Relaxed structures: P42/mnm MgF2(101) on Fdd2 PtF4(010)

2 cells of MgF2(101) on 2 of PtF4(010), with [10-1] along [001]; the film is strained by +0.7% and +0.7% in the plane and −0.4% along its normal. The learned potential PET-MAD placed the film on the substrate, for up to three pairs of terminations. DFT then relaxed up to 6 Å on each side of the interface, with the rest of the substrate held and the rest of the film rigid, and the same atoms of each slab alone.

The strained slab of P42/mnm MgF2(101) alone (64 F and 32 Mg atoms), relaxed in r2SCAN+rVV10:
96
Lattice="-2.8441 4.7468 0 -7.9224 -4.7468 0 0 0 33.6" pbc="T T F"
F -6.379 -1.81 7.238
F -8.183 0.334 7.239
F -2.417 0.564 7.237
F -4.222 2.708 7.238
Mg -6.813 -3.506 8.005
Mg -2.852 -1.133 8.005
Mg -6.482 -0.083 8.005
Mg -2.521 2.29 8.005
F -8.552 -2.632 8.669
F -10.393 -0.512 8.67
F -4.591 -0.261 8.67
F -6.434 1.863 8.669
F -6.218 -2.99 9.791
F -2.258 -0.617 9.791
F -7.219 -0.364 9.791
F -3.257 2.01 9.791
Mg -7.841 -2.092 10.492
Mg -3.88 0.282 10.492
Mg -7.245 1.491 10.492
Mg -3.284 3.864 10.492
F -8.427 -3.802 11.255
F -4.466 -1.428 11.255
F -9.423 -1.172 11.255
F -5.462 1.2 11.256
F -7.084 -1.559 12.265
F -3.123 0.814 12.265
F -8.073 1.074 12.265
F -4.111 3.448 12.266
Mg -5.279 -1.835 13.027
Mg -8.681 -0.648 13.028
Mg -1.317 0.539 13.027
Mg -4.72 1.726 13.028
F -9.259 -2.372 13.793
F -5.298 0.001 13.793
F -10.293 0.236 13.793
F -6.332 2.61 13.793
F -6.122 -2.231 14.777
F -7.932 -0.092 14.777
F -2.161 0.143 14.777
F -3.971 2.281 14.777
Mg -6.7 -3.954 15.543
Mg -2.738 -1.581 15.543
Mg -6.141 -0.394 15.542
Mg -2.18 1.979 15.542
F -8.312 -3.07 16.308
F -10.122 -0.932 16.308
F -4.35 -0.697 16.308
F -6.161 1.441 16.308
F -5.951 -3.399 17.292
F -1.99 -1.026 17.292
F -6.985 -0.791 17.292
F -3.023 1.583 17.292
Mg -7.562 -2.514 18.058
Mg -3.601 -0.141 18.058
Mg -7.004 1.046 18.058
Mg -3.043 3.419 18.058
F -8.141 -4.239 18.823
F -4.179 -1.865 18.823
F -9.174 -1.63 18.824
F -5.213 0.743 18.824
F -6.814 -1.959 19.807
F -2.853 0.415 19.807
F -7.848 0.649 19.808
F -3.886 3.023 19.808
Mg -5.023 -2.261 20.573
Mg -8.425 -1.074 20.574
Mg -1.062 0.112 20.573
Mg -4.464 1.299 20.574
F -9.003 -2.799 21.338
F -5.042 -0.425 21.338
F -10.037 -0.19 21.339
F -6.076 2.183 21.339
F -5.846 -2.669 22.338
F -7.676 -0.537 22.337
F -1.885 -0.295 22.338
F -3.715 1.836 22.337
Mg -5.897 -0.841 23.101
Mg -9.265 0.367 23.101
Mg -1.936 1.533 23.101
Mg -5.304 2.741 23.101
F -8.047 -3.496 23.807
F -9.877 -1.363 23.805
F -4.085 -1.123 23.807
F -5.916 1.011 23.805
F -6.714 -1.213 24.928
F -8.551 0.911 24.929
F -2.753 1.16 24.928
F -4.59 3.284 24.929
Mg -7.448 -2.969 25.588
Mg -3.487 -0.596 25.588
Mg -6.657 0.728 25.588
Mg -2.696 3.102 25.588
F -7.868 -4.669 26.369
F -3.907 -2.296 26.369
F -8.919 -2.07 26.371
F -4.958 0.303 26.371
